Relaxed structures from a DFT study of these cases:
- bulk tetragonal (P4mm) BaTiO3; stress-free
- bulk cubic perovskite SrRuO3; stress-free
- a shorted capacitor of tetragonal (P4mm) BaTiO3 (001) between SrO-ended SrRuO3(001) electrodes; 13 cation planes thick, ending in TiO2, cubic perovskite SrRuO3 strained to fit the film, abrupt single-domain model

They can include metastable forms, forms that only their symmetry keeps from distorting, and reference structures, such as a clean host or a free molecule. Many lattices were held, and may come from another functional. Learned potentials proposed many of the starting structures, and made any amorphous part.

A periodic stack of film and electrode (6 Ba, 30 O, 3 Ru, 4 Sr and 7 Ti atoms), relaxed in r2SCAN+rVV10 with its third lattice vector free:
50
Lattice="3.9652 0 0 0 3.9652 0 0 0 39.5979" pbc="T T T"
Ba 0 0 0.016
O 1.983 0 1.989
O 0 1.983 1.989
Ti 1.983 1.983 2.053
Ba 0 0 4.018
O 1.983 1.983 3.968
O 1.983 0 5.999
O 0 1.983 5.999
Ti 1.983 1.983 6.064
Ba 0 0 8.025
O 1.983 1.983 7.977
O 1.983 0 10.009
O 0 1.983 10.009
Ti 1.983 1.983 10.074
Ba 0 0 12.035
O 1.983 1.983 11.987
O 1.983 0 14.018
O 0 1.983 14.018
Ti 1.983 1.983 14.084
Ba 0 0 16.046
O 1.983 1.983 15.996
O 1.983 0 18.031
O 0 1.983 18.031
Ti 1.983 1.983 18.095
O 1.983 1.983 20.007
Ba 0 0 20.063
O 1.983 0 22.062
O 0 1.983 22.062
Ti 1.983 1.983 22.094
Sr 0 0 24.007
O 1.983 1.983 23.95
O 1.983 0 25.901
O 0 1.983 25.901
Ru 1.983 1.983 25.933
Sr 0 0 27.902
O 1.983 1.983 27.887
O 1.983 0 29.822
O 0 1.983 29.822
Ru 1.983 1.983 29.834
Sr 0 0 31.79
O 1.983 1.983 31.764
O 1.983 0 33.712
O 0 1.983 33.712
Ru 1.983 1.983 33.739
Sr 0 0 35.718
O 1.983 1.983 35.675
O 1.983 0 37.556
O 0 1.983 37.556
Ti 1.983 1.983 37.636
O 1.983 1.983 39.563
